Relaxed structures from a DFT study of the reaction As (adatom) + Ge (top layer) → As (top layer) + Ge (adatom) (incorporation of an adatom) on clean Ge(001)-2×1

They can include metastable forms and reference structures, such as a clean host or a free molecule. Learned potentials proposed many of the starting structures, and made any amorphous part.

A slab (AsGe112H32, net moment 1 μB), relaxed in r2SCAN+rVV10 with the first 64 atoms held:
145
Lattice="16.001 0 0 0 16.001 0 0 0 25" pbc="T T F"
H 2 0.829 6
H 6 0.829 6
H 10.001 0.829 6
H 14.001 0.829 6
H 2 3.171 6
H 6 3.171 6
H 10.001 3.171 6
H 14.001 3.171 6
H 2 4.829 6
H 6 4.829 6
H 10.001 4.829 6
H 14.001 4.829 6
H 2 7.171 6
H 6 7.171 6
H 10.001 7.171 6
H 14.001 7.171 6
H 2 8.83 6
H 6 8.83 6
H 10.001 8.83 6
H 14.001 8.83 6
H 2 11.172 6
H 6 11.172 6
H 10.001 11.172 6
H 14.001 11.172 6
H 2 12.83 6
H 6 12.83 6
H 10.001 12.83 6
H 14.001 12.83 6
H 2 15.172 6
H 6 15.172 6
H 10.001 15.172 6
H 14.001 15.172 6
Ge 2 2 7
Ge 6 2 7
Ge 10.001 2 7
Ge 14.001 2 7
Ge 2 6 7
Ge 6 6 7
Ge 10.001 6 7
Ge 14.001 6 7
Ge 2 10.001 7
Ge 6 10.001 7
Ge 10.001 10.001 7
Ge 14.001 10.001 7
Ge 2 14.001 7
Ge 6 14.001 7
Ge 10.001 14.001 7
Ge 14.001 14.001 7
Ge 0 2 8.414
Ge 4 2 8.414
Ge 8.001 2 8.414
Ge 12.001 2 8.414
Ge 0 6 8.414
Ge 4 6 8.414
Ge 8.001 6 8.414
Ge 12.001 6 8.414
Ge 0 10.001 8.414
Ge 4 10.001 8.414
Ge 8.001 10.001 8.414
Ge 12.001 10.001 8.414
Ge 0 14.001 8.414
Ge 4 14.001 8.414
Ge 8.001 14.001 8.414
Ge 12.001 14.001 8.414
Ge 7.984 0.001 9.824
Ge 12.061 -0.001 9.829
Ge 4.008 4.004 9.843
Ge 7.941 3.999 9.825
Ge 12.026 4.002 9.834
Ge 15.951 4.002 9.836
Ge 4.066 7.997 9.82
Ge 7.98 7.999 9.814
Ge 12.045 7.991 9.799
Ge 15.994 8 9.824
Ge 4.031 12.005 9.823
Ge 7.942 12.003 9.821
Ge 11.993 12.013 9.803
Ge 15.949 12.001 9.818
Ge 4.051 15.994 9.836
Ge 15.983 15.997 9.833
Ge 10.027 0.005 11.15
Ge 9.977 3.998 11.147
Ge 2.039 7.955 11.148
Ge 10.028 8 11.123
Ge 1.985 11.991 11.139
Ge 9.971 12.005 11.147
Ge 1.965 4.016 11.189
Ge 2.017 15.984 11.175
Ge 6.027 0.005 11.334
Ge 14.028 0.011 11.345
Ge 5.979 4.012 11.339
Ge 6.031 7.989 11.321
Ge 14.003 7.969 11.282
Ge 5.986 11.991 11.336
Ge 13.949 12.038 11.275
Ge 13.987 4.019 11.353
Ge 9.99 2.001 12.544
Ge 9.965 6.011 12.503
Ge 2.097 9.98 12.49
Ge 9.982 9.992 12.501
Ge 9.983 14.006 12.535
Ge 1.995 1.989 12.555
Ge 1.962 6.009 12.607
Ge 13.948 10.006 12.642
Ge 1.961 13.957 12.57
Ge 5.989 2.006 12.794
Ge 13.994 2.014 12.811
Ge 6.007 6.008 12.81
Ge 14.054 6.032 12.833
Ge 6.046 9.981 12.785
Ge 6.001 14.002 12.787
Ge 13.966 13.997 12.798
Ge 0.068 10.04 13.845
Ge 3.905 1.882 14.144
Ge 11.901 1.86 14.144
Ge 8.071 2.149 14.138
Ge 8.132 5.988 14.107
Ge 11.898 6.03 14.067
Ge 3.921 6.15 14.146
Ge 3.969 9.804 14.119
Ge 8.15 10.018 14.101
Ge 11.917 9.976 14.069
Ge 8.078 13.861 14.138
Ge 3.91 14.135 14.128
Ge 11.886 14.154 14.139
Ge 0.078 2.173 14.153
Ge 0.121 6.026 14.25
Ge 0.035 13.91 14.177
Ge 8.966 0.008 14.933
Ge 3.012 4.025 14.919
Ge 10.94 3.961 14.921
Ge 3.148 11.956 14.9
Ge 10.951 12.045 14.914
Ge 0.98 0.045 14.964
Ge 11.074 8.003 15.314
Ge 0.905 8.136 15.397
As 8.56 8.006 15.509
Ge 0.718 11.877 15.495
Ge 8.568 4.069 15.714
Ge 8.577 11.935 15.713
Ge 3.383 0.002 15.75
Ge 11.361 0.005 15.76
Ge 0.638 4.046 15.758
Ge 3.439 8.012 15.786
Ge 15.357 9.853 16.308

A slab (AsGe112H32, net moment 1 μB), relaxed in r2SCAN+rVV10 with the first 64 atoms held:
145
Lattice="16.001 0 0 0 16.001 0 0 0 25" pbc="T T F"
H 2 0.829 6
H 6 0.829 6
H 10.001 0.829 6
H 14.001 0.829 6
H 2 3.171 6
H 6 3.171 6
H 10.001 3.171 6
H 14.001 3.171 6
H 2 4.829 6
H 6 4.829 6
H 10.001 4.829 6
H 14.001 4.829 6
H 2 7.171 6
H 6 7.171 6
H 10.001 7.171 6
H 14.001 7.171 6
H 2 8.83 6
H 6 8.83 6
H 10.001 8.83 6
H 14.001 8.83 6
H 2 11.172 6
H 6 11.172 6
H 10.001 11.172 6
H 14.001 11.172 6
H 2 12.83 6
H 6 12.83 6
H 10.001 12.83 6
H 14.001 12.83 6
H 2 15.172 6
H 6 15.172 6
H 10.001 15.172 6
H 14.001 15.172 6
Ge 2 2 7
Ge 6 2 7
Ge 10.001 2 7
Ge 14.001 2 7
Ge 2 6 7
Ge 6 6 7
Ge 10.001 6 7
Ge 14.001 6 7
Ge 2 10.001 7
Ge 6 10.001 7
Ge 10.001 10.001 7
Ge 14.001 10.001 7
Ge 2 14.001 7
Ge 6 14.001 7
Ge 10.001 14.001 7
Ge 14.001 14.001 7
Ge 0 2 8.414
Ge 4 2 8.414
Ge 8.001 2 8.414
Ge 12.001 2 8.414
Ge 0 6 8.414
Ge 4 6 8.414
Ge 8.001 6 8.414
Ge 12.001 6 8.414
Ge 0 10.001 8.414
Ge 4 10.001 8.414
Ge 8.001 10.001 8.414
Ge 12.001 10.001 8.414
Ge 0 14.001 8.414
Ge 4 14.001 8.414
Ge 8.001 14.001 8.414
Ge 12.001 14.001 8.414
Ge 7.983 -0.001 9.82
Ge 15.985 0.001 9.829
Ge 4.017 3.999 9.827
Ge 7.954 4.005 9.836
Ge 12.014 4 9.829
Ge 15.93 4.005 9.832
Ge 4.05 7.996 9.81
Ge 7.983 7.997 9.823
Ge 12.058 8.001 9.818
Ge 15.993 7.994 9.816
Ge 4.016 12.002 9.824
Ge 7.943 12.006 9.82
Ge 12.021 12.003 9.821
Ge 15.944 12.005 9.819
Ge 4.068 15.996 9.828
Ge 12.055 15.998 9.829
Ge 2.034 0.001 11.145
Ge 1.966 3.999 11.145
Ge 2.029 7.997 11.145
Ge 10.031 7.988 11.143
Ge 1.971 11.999 11.145
Ge 9.977 12.017 11.137
Ge 10.015 15.997 11.148
Ge 9.988 4.013 11.173
Ge 14.023 0.012 11.336
Ge 5.977 3.996 11.331
Ge 13.958 4.013 11.35
Ge 6.007 7.975 11.302
Ge 14.032 7.982 11.302
Ge 5.978 11.991 11.325
Ge 13.979 12.014 11.322
Ge 6.04 15.984 11.341
Ge 2.003 2 12.538
Ge 10.004 1.993 12.536
Ge 1.993 5.998 12.535
Ge 1.992 9.998 12.534
Ge 9.956 10.01 12.478
Ge 2.012 14 12.532
Ge 10.032 13.995 12.544
Ge 9.996 6.02 12.566
Ge 5.958 9.971 12.745
Ge 14.032 9.98 12.727
Ge 6.005 1.99 12.789
Ge 13.992 2.011 12.808
Ge 6.001 5.995 12.79
Ge 13.972 6.025 12.824
Ge 6.019 13.972 12.813
Ge 14.006 14.014 12.799
Ge 8.059 9.9 14.012
Ge 11.899 10.015 13.955
Ge 3.921 1.87 14.128
Ge 11.896 1.908 14.143
Ge 0.089 2.131 14.134
Ge 8.09 2.124 14.126
Ge 0.08 5.872 14.133
Ge 8.108 5.958 14.094
Ge 3.913 6.131 14.122
Ge 3.905 9.86 14.125
Ge 0.076 10.124 14.122
Ge 0.098 13.876 14.125
Ge 3.921 14.123 14.136
Ge 11.9 14.188 14.124
Ge 11.88 6.168 14.224
Ge 8.138 13.874 14.158
Ge 1 0.003 14.916
Ge 3.024 4.001 14.916
Ge 10.94 4.03 14.932
Ge 0.985 7.999 14.916
Ge 3.013 11.992 14.913
Ge 9.032 0.012 14.961
Ge 11.47 12.037 15.231
As 8.462 7.976 15.475
Ge 10.992 8.23 15.495
Ge 8.624 11.797 15.504
Ge 3.391 0.001 15.744
Ge 0.632 4.001 15.745
Ge 8.558 4.047 15.701
Ge 3.377 7.995 15.744
Ge 0.617 11.997 15.736
Ge 11.412 0.032 15.772
Ge 10.385 10.68 16.885
